Relaxed crystal structures

SnO2 (P42/mnm), relaxed in PBE:
{"group": "P4_2/mnm", "cell": {"a": 4.828, "c": 3.238}, "sites": [["Sn", "2a", 0, 0, 0], ["O", "4f", 0.3066, 0.3066, 0]]}

Cs2O (Pnnm), relaxed in PBE:
{"group": "Pnnm", "cell": {"a": 7.196, "b": 7.114, "c": 4.221}, "sites": [["O", "2a", 0, 0, 0], ["Cs", "4g", 0.2649, 0.391, 0]]}

Rb2O (P42/mnm), no spin, relaxed in PBE:
{"group": "P4_2/mnm", "cell": {"a": 6.597, "c": 4.385}, "sites": [["O", "2a", 0, 0, 0], ["Rb", "4f", 0.3117, 0.3117, 0]]}

K2O (P42/mnm), relaxed in PBE:
{"group": "P4_2/mnm", "cell": {"a": 6.178, "c": 4.213}, "sites": [["K", "4f", 0.3108, 0.3108, 0], ["O", "2a", 0, 0, 0]]}
